Relaxed surfaces of Nb5W4 (P-3m1)

Miller indices refer to the conventional cell with roughly a = 4.6 Å, c = 8.4 Å. A slab's termination, or an adsorbate's site, needn't be the most stable one. Unless it was free, the lattice is the bulk crystal's, which may come from another functional.

A (01-13) slab (20 Nb and 16 W atoms), relaxed in r2SCAN:
36
Lattice="4.558 0 0 -2.279 14.542 0 0 0 21.705" pbc="T T F"
Nb 2.279 1.632 7.414
Nb 0.001 6.438 7.384
Nb 2.279 8.091 7.398
Nb 0.001 12.845 7.408
Nb 2.28 14.486 7.403
W 0 3.276 7.548
W 2.279 4.825 7.56
W -0.001 9.681 7.576
W 2.278 11.239 7.575
W 2.279 6.471 9.647
Nb 0 1.582 9.691
Nb 2.278 3.196 9.723
Nb 0 4.833 9.699
W 0 8.058 9.687
Nb 2.278 9.665 9.74
Nb 0 11.284 9.734
W 2.279 12.898 9.67
W 0 14.498 9.657
W 2.279 1.585 12.018
Nb 2.279 4.81 12.006
Nb 0.001 6.447 11.982
Nb 2.279 8.061 12.014
W 0 9.687 12.048
W 2.279 11.287 12.035
Nb 0 12.901 11.971
Nb 2.28 14.52 11.965
W 0 3.172 12.058
W 0 4.819 14.145
W 2.28 12.946 14.13
W 0.001 14.504 14.129
W 2.279 6.368 14.157
Nb 0 1.552 14.307
Nb 2.278 3.205 14.321
Nb 0 8.012 14.291
Nb 2.278 9.699 14.302
Nb -0.001 11.34 14.297

A (01-13) slab with N added as an adsorbate (1 N, 40 Nb and 32 W atoms), relaxed in r2SCAN with the first 36 atoms held:
73
Lattice="9.116 0 0 -2.279 14.542 0 0 0 21.705" pbc="T T F"
Nb 0.001 6.438 6.134
Nb 4.559 6.438 6.134
Nb 2.279 8.091 6.148
Nb 6.837 8.091 6.148
Nb 2.279 1.632 6.164
Nb 6.837 1.632 6.164
Nb 0.001 12.845 6.158
Nb 4.559 12.845 6.158
Nb 2.28 14.486 6.153
Nb 6.838 14.486 6.153
W 0 3.276 6.298
W 4.558 3.276 6.298
W 2.279 4.825 6.31
W 6.837 4.825 6.31
W -0.001 9.681 6.326
W 4.557 9.681 6.326
W 2.278 11.239 6.325
W 6.836 11.239 6.325
Nb 0 1.582 8.441
Nb 4.558 1.582 8.441
Nb 0 4.833 8.449
Nb 4.558 4.833 8.449
W 2.279 6.471 8.397
W 6.837 6.471 8.397
W 0 8.058 8.437
W 4.558 8.058 8.437
W 2.279 12.898 8.42
W 6.837 12.898 8.42
W 0 14.498 8.407
W 4.558 14.498 8.407
Nb 2.278 3.196 8.473
Nb 6.836 3.196 8.473
Nb 2.278 9.665 8.49
Nb 6.836 9.665 8.49
Nb 0 11.284 8.484
Nb 4.558 11.284 8.484
W 6.838 1.585 10.749
Nb 2.279 4.768 10.725
Nb 6.838 4.819 10.745
Nb 0.002 6.434 10.743
Nb 4.556 6.437 10.743
Nb -0.005 12.912 10.712
Nb 4.564 12.913 10.71
Nb 2.279 14.528 10.703
Nb 6.836 14.515 10.703
W 2.276 1.581 10.757
W -0.011 3.157 10.796
W 4.571 3.164 10.798
Nb 2.279 8.067 10.827
Nb 6.837 8.061 10.787
W -0.006 9.698 10.803
W 4.563 9.702 10.804
W 2.278 11.326 10.76
W 6.837 11.281 10.772
W -0.056 4.767 12.911
W 4.616 4.768 12.912
W 2.277 13.004 12.889
W 6.838 12.961 12.88
W 0.003 14.51 12.885
W 4.55 14.523 12.882
W 2.281 6.075 12.969
W 6.836 6.373 12.967
Nb 0.032 8.02 13.019
Nb 4.53 8.024 13.018
Nb -0.011 1.517 13.059
Nb 4.571 1.553 13.058
Nb 2.267 3.134 13.078
Nb 6.85 3.163 13.057
Nb 6.837 9.684 13.102
Nb 2.281 10.011 13.091
Nb -0.088 11.39 13.054
Nb 4.638 11.401 13.054
N 2.28 8.009 13.244

A (01-13) slab with N added as an adsorbate (1 N, 40 Nb and 32 W atoms), relaxed in r2SCAN with the first 36 atoms held:
73
Lattice="9.116 0 0 -2.279 14.542 0 0 0 21.705" pbc="T T F"
Nb 0.001 6.438 6.134
Nb 4.559 6.438 6.134
Nb 2.279 8.091 6.148
Nb 6.837 8.091 6.148
Nb 2.279 1.632 6.164
Nb 6.837 1.632 6.164
Nb 0.001 12.845 6.158
Nb 4.559 12.845 6.158
Nb 2.28 14.486 6.153
Nb 6.838 14.486 6.153
W 0 3.276 6.298
W 4.558 3.276 6.298
W 2.279 4.825 6.31
W 6.837 4.825 6.31
W -0.001 9.681 6.326
W 4.557 9.681 6.326
W 2.278 11.239 6.325
W 6.836 11.239 6.325
Nb 0 1.582 8.441
Nb 4.558 1.582 8.441
Nb 0 4.833 8.449
Nb 4.558 4.833 8.449
W 2.279 6.471 8.397
W 6.837 6.471 8.397
W 0 8.058 8.437
W 4.558 8.058 8.437
W 2.279 12.898 8.42
W 6.837 12.898 8.42
W 0 14.498 8.407
W 4.558 14.498 8.407
Nb 2.278 3.196 8.473
Nb 6.836 3.196 8.473
Nb 2.278 9.665 8.49
Nb 6.836 9.665 8.49
Nb 0 11.284 8.484
Nb 4.558 11.284 8.484
Nb 4.557 6.442 10.729
Nb 0.002 6.477 10.701
Nb 0.004 12.902 10.718
Nb 4.553 12.898 10.717
Nb 2.278 14.527 10.71
Nb 6.834 14.498 10.695
W 2.28 1.586 10.778
W 6.833 1.586 10.776
W 0.001 3.168 10.776
W 4.559 3.173 10.83
Nb 2.274 4.814 10.765
Nb 6.844 4.814 10.765
Nb 2.283 8.065 10.757
Nb 6.831 8.06 10.758
W 0 9.693 10.793
W 4.556 9.686 10.789
W 2.279 11.291 10.778
W 6.836 11.285 10.783
W 0.002 4.822 12.948
W 4.556 4.799 12.924
W 2.287 6.358 12.913
W 6.825 6.351 12.916
W 2.278 12.94 12.88
W 6.834 12.952 12.874
W 0.026 14.508 12.888
W 4.529 14.501 12.886
Nb 0.007 7.997 13.015
Nb 4.552 8.029 13.031
Nb 6.835 9.673 13.038
Nb 4.555 11.337 13.047
Nb 0.001 11.354 13.042
Nb -0.002 1.528 13.07
Nb 4.561 1.566 13.099
Nb 2.275 3.201 13.144
Nb 6.843 3.196 13.142
Nb 2.28 9.711 13.052
N 0.004 3.268 14.075

A (01-13) slab with O added as an adsorbate (40 Nb, 1 O and 32 W atoms), relaxed in r2SCAN with the first 36 atoms held:
73
Lattice="9.116 0 0 -2.279 14.542 0 0 0 21.705" pbc="T T F"
Nb 0.001 6.438 6.134
Nb 4.559 6.438 6.134
Nb 2.279 8.091 6.148
Nb 6.837 8.091 6.148
Nb 2.279 1.632 6.164
Nb 6.837 1.632 6.164
Nb 0.001 12.845 6.158
Nb 4.559 12.845 6.158
Nb 2.28 14.486 6.153
Nb 6.838 14.486 6.153
W 0 3.276 6.298
W 4.558 3.276 6.298
W 2.279 4.825 6.31
W 6.837 4.825 6.31
W -0.001 9.681 6.326
W 4.557 9.681 6.326
W 2.278 11.239 6.325
W 6.836 11.239 6.325
Nb 0 1.582 8.441
Nb 4.558 1.582 8.441
Nb 0 4.833 8.449
Nb 4.558 4.833 8.449
W 2.279 6.471 8.397
W 6.837 6.471 8.397
W 0 8.058 8.437
W 4.558 8.058 8.437
W 2.279 12.898 8.42
W 6.837 12.898 8.42
W 0 14.498 8.407
W 4.558 14.498 8.407
Nb 2.278 3.196 8.473
Nb 6.836 3.196 8.473
Nb 2.278 9.665 8.49
Nb 6.836 9.665 8.49
Nb 0 11.284 8.484
Nb 4.558 11.284 8.484
Nb 0.001 6.438 10.717
Nb 4.554 6.45 10.726
Nb 0.004 12.91 10.708
Nb 4.553 12.902 10.718
Nb 2.281 14.525 10.71
Nb 6.835 14.52 10.713
W 2.281 1.584 10.766
W 6.837 1.588 10.761
W 0.003 3.173 10.805
W 4.56 3.174 10.798
Nb 2.282 4.811 10.75
Nb 6.837 4.812 10.752
Nb 2.277 8.062 10.768
Nb 6.829 8.061 10.766
W -0.007 9.692 10.795
W 4.556 9.69 10.801
W 2.28 11.29 10.787
W 6.829 11.292 10.787
W 0.01 4.836 12.888
W 4.551 4.807 12.895
W 2.286 6.367 12.928
W 6.826 6.376 12.903
W 6.831 12.932 12.874
W 2.289 12.951 12.897
W 0.009 14.482 12.873
W 4.55 14.521 12.878
Nb 2.326 9.695 13.048
Nb -0.003 1.533 13.051
Nb 4.566 1.56 13.055
Nb 2.285 3.212 13.061
Nb 6.838 3.213 13.067
Nb -0.026 8.014 13.091
Nb 4.535 8.018 13.064
Nb 6.78 9.697 13.101
Nb -0.016 11.319 13.085
Nb 4.524 11.341 13.071
O -0.41 9.669 14.21

A (01-13) slab with O added as an adsorbate (40 Nb, 1 O and 32 W atoms), relaxed in r2SCAN with the first 36 atoms held:
73
Lattice="9.116 0 0 -2.279 14.542 0 0 0 21.705" pbc="T T F"
Nb 0.001 6.438 6.134
Nb 4.559 6.438 6.134
Nb 2.279 8.091 6.148
Nb 6.837 8.091 6.148
Nb 2.279 1.632 6.164
Nb 6.837 1.632 6.164
Nb 0.001 12.845 6.158
Nb 4.559 12.845 6.158
Nb 2.28 14.486 6.153
Nb 6.838 14.486 6.153
W 0 3.276 6.298
W 4.558 3.276 6.298
W 2.279 4.825 6.31
W 6.837 4.825 6.31
W -0.001 9.681 6.326
W 4.557 9.681 6.326
W 2.278 11.239 6.325
W 6.836 11.239 6.325
Nb 0 1.582 8.441
Nb 4.558 1.582 8.441
Nb 0 4.833 8.449
Nb 4.558 4.833 8.449
W 2.279 6.471 8.397
W 6.837 6.471 8.397
W 0 8.058 8.437
W 4.558 8.058 8.437
W 2.279 12.898 8.42
W 6.837 12.898 8.42
W 0 14.498 8.407
W 4.558 14.498 8.407
Nb 2.278 3.196 8.473
Nb 6.836 3.196 8.473
Nb 2.278 9.665 8.49
Nb 6.836 9.665 8.49
Nb 0 11.284 8.484
Nb 4.558 11.284 8.484
Nb 2.278 4.793 10.724
Nb 0.004 6.448 10.74
Nb 4.549 6.448 10.741
Nb 0 12.905 10.716
Nb 4.559 12.908 10.716
Nb 2.277 14.528 10.714
Nb 6.837 14.524 10.714
W 2.278 1.587 10.765
W 6.836 1.591 10.762
W -0.001 3.175 10.798
W 4.559 3.178 10.799
Nb 6.836 4.818 10.757
Nb 2.277 8.065 10.757
Nb 6.835 8.068 10.773
W -0.004 9.693 10.807
W 4.557 9.693 10.806
W 2.279 11.303 10.767
W 6.836 11.289 10.784
W 0.005 4.836 12.893
W 4.547 4.841 12.899
W 6.832 6.394 12.933
W 2.277 12.946 12.882
W 6.841 12.961 12.88
W 0.002 14.499 12.878
W 4.552 14.512 12.88
Nb 4.56 1.574 13.048
W 2.269 6.372 12.974
Nb -0.015 11.34 13.045
Nb 0 1.556 13.054
Nb 2.277 3.232 13.051
Nb 6.833 3.193 13.059
Nb -0.028 8.017 13.082
Nb 4.58 8.027 13.077
Nb 2.278 9.713 13.079
Nb 6.825 9.686 13.082
Nb 4.572 11.355 13.051
O 2.187 7.963 14.141

A (01-13) slab (40 Nb and 32 W atoms), relaxed in HSE06+D4 with the first 36 atoms held:
72
Lattice="9.116 0 0 -2.279 14.542 0 0 0 21.705" pbc="T T F"
Nb 0.001 6.438 6.134
Nb 4.559 6.438 6.134
Nb 2.279 8.091 6.148
Nb 6.837 8.091 6.148
Nb 2.279 1.632 6.164
Nb 6.837 1.632 6.164
Nb 0.001 12.845 6.158
Nb 4.559 12.845 6.158
Nb 2.28 14.486 6.153
Nb 6.838 14.486 6.153
W 0 3.276 6.298
W 4.558 3.276 6.298
W 2.279 4.825 6.31
W 6.837 4.825 6.31
W -0.001 9.681 6.326
W 4.557 9.681 6.326
W 2.278 11.239 6.325
W 6.836 11.239 6.325
Nb 0 1.582 8.441
Nb 4.558 1.582 8.441
Nb 0 4.833 8.449
Nb 4.558 4.833 8.449
W 2.279 6.471 8.397
W 6.837 6.471 8.397
W 0 8.058 8.437
W 4.558 8.058 8.437
W 2.279 12.898 8.42
W 6.837 12.898 8.42
W 0 14.498 8.407
W 4.558 14.498 8.407
Nb 2.278 3.196 8.473
Nb 6.836 3.196 8.473
Nb 2.278 9.665 8.49
Nb 6.836 9.665 8.49
Nb 0 11.284 8.484
Nb 4.558 11.284 8.484
W 2.278 1.586 10.724
W 6.836 1.586 10.724
Nb 2.28 4.816 10.719
Nb 6.838 4.816 10.719
Nb 0.001 6.45 10.697
Nb 4.559 6.45 10.697
Nb 2.278 8.063 10.728
Nb 6.836 8.063 10.728
W 2.279 11.292 10.746
W 6.837 11.292 10.746
Nb 0 12.905 10.689
Nb 4.558 12.905 10.689
Nb 2.278 14.523 10.682
Nb 6.836 14.523 10.682
W 0.002 3.173 10.762
W 4.56 3.173 10.762
W -0.001 9.691 10.759
W 4.557 9.691 10.759
W 0.002 4.82 12.825
W 4.56 4.82 12.825
W 2.28 12.956 12.827
W 6.838 12.956 12.827
W -0.001 14.508 12.819
W 4.557 14.508 12.819
W 2.278 6.368 12.85
W 6.836 6.368 12.85
Nb 0.001 1.557 12.994
Nb 4.559 1.557 12.994
Nb 2.28 3.203 12.997
Nb 6.838 3.203 12.997
Nb 0.002 8.013 12.968
Nb 4.56 8.013 12.968
Nb 2.28 9.712 12.976
Nb 6.838 9.712 12.976
Nb -0.002 11.354 12.991
Nb 4.556 11.354 12.991

A (01-13) slab with N added as an adsorbate (1 N, 40 Nb and 32 W atoms), relaxed in HSE06+D4 with the first 36 atoms held:
73
Lattice="9.116 0 0 -2.279 14.542 0 0 0 21.705" pbc="T T F"
Nb 0.001 6.438 6.134
Nb 4.559 6.438 6.134
Nb 2.279 8.091 6.148
Nb 6.837 8.091 6.148
Nb 2.279 1.632 6.164
Nb 6.837 1.632 6.164
Nb 0.001 12.845 6.158
Nb 4.559 12.845 6.158
Nb 2.28 14.486 6.153
Nb 6.838 14.486 6.153
W 0 3.276 6.298
W 4.558 3.276 6.298
W 2.279 4.825 6.31
W 6.837 4.825 6.31
W -0.001 9.681 6.326
W 4.557 9.681 6.326
W 2.278 11.239 6.325
W 6.836 11.239 6.325
Nb 0 1.582 8.441
Nb 4.558 1.582 8.441
Nb 0 4.833 8.449
Nb 4.558 4.833 8.449
W 2.279 6.471 8.397
W 6.837 6.471 8.397
W 0 8.058 8.437
W 4.558 8.058 8.437
W 2.279 12.898 8.42
W 6.837 12.898 8.42
W 0 14.498 8.407
W 4.558 14.498 8.407
Nb 2.278 3.196 8.473
Nb 6.836 3.196 8.473
Nb 2.278 9.665 8.49
Nb 6.836 9.665 8.49
Nb 0 11.284 8.484
Nb 4.558 11.284 8.484
W 2.276 1.58 10.719
W 6.839 1.583 10.711
Nb 2.28 4.768 10.689
Nb 6.839 4.822 10.71
Nb 0.003 6.434 10.71
Nb 4.557 6.439 10.709
W 2.277 11.332 10.725
W 6.836 11.283 10.734
Nb -0.007 12.916 10.682
Nb 4.565 12.917 10.679
Nb 2.278 14.528 10.672
Nb 6.836 14.517 10.672
W -0.011 3.157 10.76
W 4.572 3.165 10.764
Nb 2.279 8.068 10.791
Nb 6.837 8.061 10.756
W -0.008 9.7 10.771
W 4.563 9.706 10.771
W -0.056 4.766 12.844
W 4.618 4.772 12.847
W 2.275 13.003 12.826
W 6.838 12.958 12.819
W 0.004 14.511 12.826
W 4.549 14.529 12.821
W 2.285 6.084 12.896
W 6.836 6.377 12.91
Nb 0.035 8.023 12.946
Nb 4.527 8.033 12.945
Nb -0.012 1.517 13.004
Nb 4.573 1.551 12.999
Nb 2.265 3.142 13.01
Nb 6.854 3.154 12.989
Nb 6.834 9.69 13.045
Nb 2.279 10.01 13.027
Nb -0.096 11.389 12.997
Nb 4.639 11.407 12.999
N 2.279 8.018 13.15

A (01-13) slab with O added as an adsorbate (40 Nb, 1 O and 32 W atoms), relaxed in HSE06+D4 with the first 36 atoms held:
73
Lattice="9.116 0 0 -2.279 14.542 0 0 0 21.705" pbc="T T F"
Nb 0.001 6.438 6.134
Nb 4.559 6.438 6.134
Nb 2.279 8.091 6.148
Nb 6.837 8.091 6.148
Nb 2.279 1.632 6.164
Nb 6.837 1.632 6.164
Nb 0.001 12.845 6.158
Nb 4.559 12.845 6.158
Nb 2.28 14.486 6.153
Nb 6.838 14.486 6.153
W 0 3.276 6.298
W 4.558 3.276 6.298
W 2.279 4.825 6.31
W 6.837 4.825 6.31
W -0.001 9.681 6.326
W 4.557 9.681 6.326
W 2.278 11.239 6.325
W 6.836 11.239 6.325
Nb 0 1.582 8.441
Nb 4.558 1.582 8.441
Nb 0 4.833 8.449
Nb 4.558 4.833 8.449
W 2.279 6.471 8.397
W 6.837 6.471 8.397
W 0 8.058 8.437
W 4.558 8.058 8.437
W 2.279 12.898 8.42
W 6.837 12.898 8.42
W 0 14.498 8.407
W 4.558 14.498 8.407
Nb 2.278 3.196 8.473
Nb 6.836 3.196 8.473
Nb 2.278 9.665 8.49
Nb 6.836 9.665 8.49
Nb 0 11.284 8.484
Nb 4.558 11.284 8.484
W 2.283 1.58 10.729
W 6.836 1.59 10.721
Nb 2.283 4.812 10.716
Nb 6.837 4.818 10.719
Nb 0.002 6.438 10.685
Nb 4.553 6.452 10.691
Nb 2.276 8.06 10.735
Nb 6.828 8.061 10.732
W 2.28 11.293 10.75
Nb 0.006 12.913 10.677
Nb 4.552 12.906 10.685
Nb 2.282 14.525 10.678
Nb 6.835 14.52 10.683
W 0.005 3.174 10.768
W 4.561 3.175 10.757
W -0.008 9.692 10.759
W 4.553 9.692 10.762
W 6.827 11.297 10.75
W 0.013 4.845 12.816
W 4.549 4.807 12.822
W 6.827 6.384 12.833
W 6.834 12.934 12.81
W 2.292 12.954 12.84
W 0.015 14.472 12.81
W 4.546 14.53 12.814
W 2.289 6.365 12.863
Nb -0.005 1.529 12.985
Nb 4.575 1.569 12.992
Nb 2.294 3.204 12.99
Nb 6.836 3.217 13
Nb -0.037 8.034 13.022
Nb 4.531 8.025 12.999
Nb 2.348 9.701 12.975
Nb 6.756 9.708 13.031
Nb -0.021 11.306 13.024
Nb 4.517 11.353 13.017
O -0.46 9.67 14.124
